Relaxed structures from a DFT study of the asymmetric 8.9° tilt grain boundary about [111], (0 1 -1)/(1 5 -6) in fcc Rh

They can include metastable forms and reference structures, such as a clean host or a free molecule. Learned potentials proposed many of the starting structures, and made any amorphous part.

A form of the boundary (Rh409), relaxed in r2SCAN:
409
Lattice="6.5829 0 0.0005 2.1943 17.1727 0.0016 0.0074 1.5438 50.1679" pbc="T T T"
Rh 0 0 0
Rh 6.585 9.368 0.008
Rh 4.395 10.933 0.036
Rh 2.204 12.494 0.041
Rh 6.591 14.055 0.034
Rh 4.394 15.615 0.02
Rh 2.187 0.775 1.338
Rh 6.573 2.334 1.315
Rh 4.378 3.895 1.299
Rh 2.187 5.462 1.301
Rh 6.582 7.025 1.308
Rh 4.392 8.591 1.338
Rh 2.203 10.154 1.369
Rh 6.593 11.717 1.377
Rh 4.397 13.275 1.384
Rh 2.199 14.832 1.375
Rh 6.581 16.39 1.354
Rh 2.182 3.112 2.647
Rh 6.572 4.676 2.629
Rh 4.385 6.242 2.63
Rh 4.377 1.549 2.668
Rh 2.201 7.815 2.677
Rh 6.592 9.38 2.681
Rh 4.402 10.941 2.717
Rh 2.204 12.497 2.728
Rh 6.588 14.055 2.725
Rh 4.388 15.609 2.716
Rh 2.186 17.162 2.694
Rh 2.18 0.765 4.029
Rh 6.567 2.323 3.995
Rh 4.374 3.889 3.968
Rh 2.187 5.458 3.96
Rh 6.583 7.029 3.961
Rh 4.401 8.603 4.014
Rh 2.211 10.171 4.06
Rh 6.598 11.729 4.075
Rh 4.396 13.276 4.082
Rh 2.194 14.827 4.076
Rh 6.575 16.383 4.053
Rh 2.175 3.104 5.315
Rh 6.572 4.673 5.286
Rh 4.384 6.243 5.277
Rh 2.203 7.823 5.333
Rh 6.599 9.39 5.34
Rh 4.371 1.537 5.353
Rh 4.408 10.956 5.419
Rh 2.207 12.507 5.442
Rh 6.586 14.058 5.434
Rh 4.383 15.605 5.422
Rh 2.181 17.147 5.393
Rh 4.372 3.882 6.619
Rh 2.191 5.464 6.603
Rh 6.58 7.033 6.587
Rh 2.176 0.764 6.726
Rh 6.562 2.31 6.665
Rh 4.397 8.619 6.673
Rh 2.219 10.18 6.751
Rh 6.609 11.74 6.782
Rh 4.403 13.286 6.797
Rh 2.191 14.819 6.801
Rh 6.568 16.372 6.766
Rh 6.57 4.672 7.914
Rh 4.37 6.254 7.897
Rh 4.374 1.533 8.04
Rh 2.179 3.098 7.974
Rh 2.19 7.824 8.009
Rh 6.608 9.395 7.993
Rh 4.413 10.97 8.125
Rh 2.179 17.143 8.099
Rh 2.217 12.504 8.183
Rh 6.587 14.062 8.175
Rh 4.38 15.596 8.155
Rh 2.182 5.479 9.207
Rh 6.586 7.043 9.177
Rh 6.572 2.318 9.331
Rh 4.376 3.892 9.257
Rh 4.35 8.598 9.331
Rh 2.181 0.764 9.426
Rh 2.193 10.124 9.51
Rh 6.627 11.763 9.538
Rh 6.571 16.371 9.504
Rh 4.404 13.296 9.553
Rh 2.188 14.831 9.555
Rh 6.583 4.705 10.522
Rh 4.391 6.252 10.465
Rh 6.496 9.364 10.543
Rh 2.185 3.153 10.618
Rh 4.381 1.583 10.715
Rh 4.46 10.972 10.792
Rh 2.185 17.181 10.814
Rh 2.199 12.524 10.927
Rh 4.378 15.609 10.917
Rh 6.574 14.042 11.009
Rh 2.844 8.204 11.427
Rh 6.636 7.07 11.682
Rh 2.194 5.58 11.766
Rh 4.387 3.997 11.882
Rh 6.582 2.421 11.987
Rh 2.188 0.866 12.106
Rh 6.574 16.468 12.219
Rh 2.192 14.881 12.34
Rh 4.379 13.264 12.462
Rh 6.626 11.762 12.562
Rh 2.805 10.69 12.657
Rh 4.952 9.113 12.783
Rh 7.482 9.256 12.776
Rh 4.346 6.488 12.989
Rh 6.585 4.855 13.121
Rh 2.191 3.321 13.246
Rh 4.379 1.754 13.374
Rh 2.184 17.367 13.505
Rh 4.377 15.801 13.639
Rh 6.573 14.24 13.782
Rh 2.198 12.757 14.098
Rh 6.616 7.281 14.19
Rh 2.187 5.811 14.34
Rh 2.854 8.453 14.263
Rh 4.381 4.231 14.481
Rh 4.452 11.253 14.474
Rh 6.573 2.668 14.634
Rh 2.182 1.125 14.773
Rh 6.571 16.751 14.926
Rh 6.497 9.715 14.968
Rh 2.187 15.235 15.108
Rh 4.405 13.73 15.346
Rh 4.384 6.685 15.522
Rh 6.627 12.229 15.597
Rh 6.576 5.156 15.715
Rh 2.175 3.625 15.869
Rh 2.189 10.624 15.877
Rh 4.371 2.079 16.032
Rh 6.567 0.541 16.207
Rh 4.344 9.162 16.291
Rh 4.379 16.193 16.385
Rh 6.587 14.692 16.601
Rh 6.585 7.664 16.677
Rh 2.215 13.163 16.828
Rh 2.174 6.138 16.89
Rh 4.365 4.575 17.099
Rh 4.413 11.673 17.122
Rh 6.563 3.031 17.286
Rh 2.174 1.517 17.453
Rh 6.608 10.157 17.489
Rh 6.567 17.163 17.649
Rh 2.187 8.617 17.727
Rh 2.192 15.637 17.852
Rh 4.365 7.099 18.072
Rh 4.404 14.143 18.089
Rh 6.562 5.555 18.307
Rh 6.609 12.637 18.342
Rh 2.172 4.019 18.505
Rh 2.219 11.115 18.612
Rh 4.37 2.483 18.698
Rh 6.566 0.948 18.9
Rh 4.398 9.602 18.924
Rh 4.382 16.615 19.106
Rh 6.577 8.068 19.25
Rh 6.588 15.107 19.33
Rh 2.188 6.534 19.48
Rh 2.211 13.591 19.558
Rh 4.37 4.991 19.722
Rh 4.41 12.08 19.816
Rh 6.561 3.455 19.933
Rh 2.177 1.939 20.125
Rh 6.602 10.564 20.127
Rh 6.573 17.584 20.347
Rh 2.204 9.034 20.381
Rh 2.195 16.064 20.562
Rh 4.383 7.502 20.677
Rh 4.4 14.553 20.793
Rh 6.572 5.971 20.916
Rh 6.602 13.043 21.036
Rh 2.175 4.437 21.143
Rh 2.215 11.524 21.288
Rh 4.372 2.906 21.362
Rh 6.573 1.379 21.577
Rh 4.405 10.002 21.566
Rh 4.387 17.037 21.793
Rh 6.585 8.472 21.859
Rh 6.591 15.52 22.024
Rh 2.188 6.941 22.109
Rh 2.211 14.002 22.256
Rh 4.374 5.411 22.355
Rh 4.41 12.486 22.501
Rh 6.569 3.882 22.579
Rh 2.183 2.358 22.797
Rh 6.598 10.965 22.774
Rh 4.386 0.835 23.024
Rh 2.205 9.438 23.018
Rh 2.201 16.488 23.247
Rh 4.388 7.91 23.303
Rh 4.403 14.968 23.478
Rh 6.574 6.384 23.554
Rh 6.603 13.452 23.715
Rh 2.183 4.856 23.789
Rh 4.38 3.331 24.021
Rh 2.214 11.927 23.957
Rh 6.58 1.807 24.248
Rh 4.4 10.403 24.221
Rh 6.586 8.877 24.497
Rh 4.395 17.461 24.469
Rh 2.189 7.352 24.748
Rh 6.596 15.939 24.701
Rh 2.213 14.417 24.93
Rh 4.38 5.826 25.004
Rh 6.575 4.303 25.237
Rh 4.409 12.895 25.164
Rh 6.599 11.369 25.419
Rh 2.192 2.781 25.467
Rh 4.394 1.26 25.699
Rh 2.203 9.844 25.671
Rh 4.388 8.318 25.947
Rh 2.208 16.913 25.919
Rh 4.409 15.39 26.147
Rh 6.575 6.794 26.211
Rh 6.606 13.864 26.379
Rh 2.185 5.269 26.453
Rh 2.214 12.337 26.614
Rh 4.386 3.753 26.69
Rh 6.587 2.233 26.921
Rh 4.401 10.81 26.865
Rh 4.403 17.885 27.144
Rh 6.584 9.283 27.15
Rh 2.19 7.755 27.393
Rh 6.605 16.363 27.371
Rh 2.22 14.839 27.589
Rh 4.379 6.235 27.666
Rh 4.415 13.31 27.813
Rh 6.577 4.719 27.911
Rh 2.197 3.201 28.144
Rh 6.601 11.779 28.059
Rh 2.203 10.249 28.308
Rh 4.401 1.684 28.375
Rh 4.384 8.719 28.602
Rh 2.216 17.342 28.591
Rh 4.417 15.815 28.806
Rh 6.573 7.197 28.88
Rh 6.613 14.283 29.024
Rh 2.186 5.678 29.132
Rh 2.217 12.75 29.252
Rh 4.389 4.168 29.375
Rh 4.406 11.219 29.491
Rh 6.593 2.657 29.605
Rh 2.216 1.137 29.821
Rh 6.584 9.686 29.787
Rh 2.186 8.157 30.04
Rh 6.611 16.782 30.043
Rh 2.228 15.266 30.235
Rh 4.378 6.641 30.351
Rh 4.419 13.73 30.446
Rh 6.578 5.13 30.61
Rh 6.601 12.187 30.687
Rh 2.2 3.613 30.838
Rh 2.211 10.653 30.918
Rh 4.406 2.106 31.061
Rh 4.39 9.118 31.244
Rh 2.222 17.773 31.268
Rh 4.418 16.237 31.47
Rh 6.57 7.606 31.556
Rh 6.616 14.702 31.663
Rh 2.179 6.084 31.825
Rh 2.226 13.166 31.861
Rh 4.385 4.578 32.079
Rh 4.424 11.622 32.096
Rh 6.597 3.084 32.316
Rh 6.601 10.104 32.441
Rh 2.222 1.558 32.519
Rh 2.181 8.564 32.679
Rh 6.615 17.204 32.714
Rh 2.226 15.689 32.882
Rh 4.375 7.048 33.045
Rh 4.423 14.145 33.068
Rh 6.573 5.558 33.34
Rh 6.614 12.583 33.278
Rh 2.204 11.057 33.491
Rh 2.202 4.029 33.566
Rh 4.41 2.527 33.782
Rh 4.444 9.559 33.877
Rh 2.222 18.179 33.961
Rh 4.418 16.642 34.136
Rh 6.6 8.097 34.291
Rh 6.613 15.096 34.299
Rh 2.212 13.565 34.452
Rh 2.161 6.492 34.571
Rh 4.405 12.036 34.646
Rh 4.383 4.991 34.822
Rh 6.602 3.486 35.06
Rh 2.217 1.97 35.242
Rh 2.292 9.006 35.2
Rh 6.607 17.595 35.395
Rh 2.216 16.053 35.534
Rh 4.336 7.468 35.694
Rh 4.408 14.49 35.687
Rh 6.601 12.91 35.827
Rh 5.934 10.268 35.904
Rh 2.172 11.44 35.978
Rh 6.591 5.964 36.07
Rh 2.216 4.481 36.386
Rh 4.411 2.92 36.529
Rh 6.604 1.354 36.663
Rh 4.409 16.966 36.794
Rh 6.597 15.4 36.922
Rh 2.204 13.866 37.047
Rh 4.442 12.233 37.179
Rh 1.307 9.465 37.392
Rh 3.837 9.608 37.385
Rh 5.984 8.031 37.511
Rh 2.162 6.958 37.606
Rh 4.409 5.457 37.706
Rh 6.596 3.84 37.828
Rh 2.214 2.253 37.949
Rh 6.6 17.855 38.062
Rh 2.207 16.3 38.181
Rh 4.402 14.724 38.285
Rh 6.595 13.141 38.402
Rh 2.152 11.651 38.486
Rh 5.945 10.517 38.74
Rh 2.215 4.679 39.158
Rh 6.59 6.197 39.241
Rh 4.411 3.112 39.251
Rh 6.604 1.54 39.353
Rh 4.328 7.749 39.376
Rh 6.604 15.568 39.55
Rh 4.408 17.138 39.453
Rh 2.292 9.356 39.625
Rh 2.205 14.016 39.645
Rh 4.398 12.469 39.702
Rh 6.6 3.889 40.613
Rh 4.384 5.424 40.614
Rh 2.161 6.958 40.63
Rh 2.218 2.35 40.664
Rh 6.596 8.597 40.658
Rh 6.608 17.956 40.741
Rh 4.439 10.123 40.837
Rh 2.217 16.402 40.837
Rh 4.412 14.829 40.911
Rh 2.202 11.678 40.991
Rh 6.607 13.242 40.961
Rh 4.409 3.125 42.013
Rh 2.201 4.659 41.993
Rh 6.572 6.217 41.985
Rh 4.375 7.751 42.042
Rh 6.61 1.578 42.068
Rh 4.414 17.187 42.128
Rh 2.18 9.325 42.175
Rh 6.598 10.897 42.159
Rh 6.609 15.623 42.193
Rh 4.418 12.466 42.271
Rh 2.219 14.048 42.254
Rh 2.221 2.349 43.401
Rh 6.597 3.902 43.367
Rh 4.386 5.435 43.371
Rh 2.18 6.98 43.386
Rh 6.569 8.541 43.416
Rh 6.612 17.957 43.442
Rh 4.391 10.102 43.495
Rh 4.416 14.838 43.549
Rh 2.226 16.41 43.502
Rh 2.209 11.688 43.581
Rh 6.598 13.257 43.564
Rh 4.406 3.116 44.745
Rh 2.203 4.662 44.734
Rh 6.581 6.213 44.726
Rh 4.38 7.765 44.749
Rh 6.608 1.574 44.774
Rh 2.189 9.33 44.828
Rh 6.585 10.898 44.835
Rh 4.418 17.184 44.815
Rh 4.405 12.478 44.891
Rh 2.217 14.048 44.882
Rh 6.613 15.616 44.853
Rh 2.214 2.338 46.115
Rh 6.594 3.894 46.091
Rh 4.393 5.445 46.085
Rh 2.19 6.992 46.093
Rh 6.577 8.55 46.108
Rh 6.608 17.956 46.139
Rh 4.387 10.118 46.154
Rh 2.205 11.692 46.207
Rh 6.601 13.262 46.208
Rh 4.415 14.832 46.2
Rh 2.221 16.397 46.173
Rh 2.201 4.666 47.443
Rh 6.584 6.224 47.44
Rh 0.02 1.559 47.474
Rh 4.401 3.112 47.452
Rh 4.386 7.779 47.45
Rh 2.196 9.34 47.487
Rh 6.588 10.905 47.491
Rh 4.404 12.478 47.538
Rh 2.216 14.045 47.538
Rh 6.607 15.608 47.521
Rh 4.412 17.172 47.499
Rh 2.207 2.331 48.814
Rh 6.59 3.889 48.793
Rh 4.391 5.446 48.783
Rh 2.195 7.004 48.791
Rh 6.585 8.567 48.799
Rh 4.397 10.13 48.83
Rh 6.601 17.945 48.83
Rh 2.207 11.695 48.859
Rh 6.602 13.259 48.867
Rh 4.411 14.825 48.869
Rh 2.215 16.387 48.852
Rh 4.395 3.106 50.147
Rh 2.197 4.666 50.134
Rh 6.585 6.227 50.127
Rh 4.393 7.788 50.132
Rh 2.203 9.353 50.16
